Relaxed structures from a DFT study of the gas-phase insertion TaBr5 + SiCl2 → Ta(SiBrCl2)Br4

They can include metastable forms and fragments. Learned potentials proposed many of the starting structures.

A free molecule (5 Br, 2 Cl, 1 Si and 1 Ta atoms, singlet), relaxed in ωB97X-D3(BJ):
9
pbc="F F F"
Ta 0.305 -0.345 1.033
Br -2.125 -0.518 1.241
Br 0.816 -2.646 1.629
Br 2.506 0.242 0.142
Br 0.514 1.102 2.936
Cl 0.798 1.746 -2.472
Si -0.401 0.705 -1.203
Cl -2.288 1.239 -1.732
Br -0.123 -1.525 -1.574

The reactants' complex (5 Br, 2 Cl, 1 Si and 1 Ta atoms, singlet), relaxed in ωB97X-D3(BJ):
9
pbc="F F F"
Ta -0.3 -0.861 -0.57
Br -0.964 -2.804 -1.845
Br 2.161 -1.19 -0.585
Br -0.026 0.766 -2.422
Br -2.535 0.118 -0.121
Br -0.347 -1.842 1.708
Cl -0.367 1.947 2.574
Si 0.443 1.29 0.848
Cl 1.935 2.576 0.413
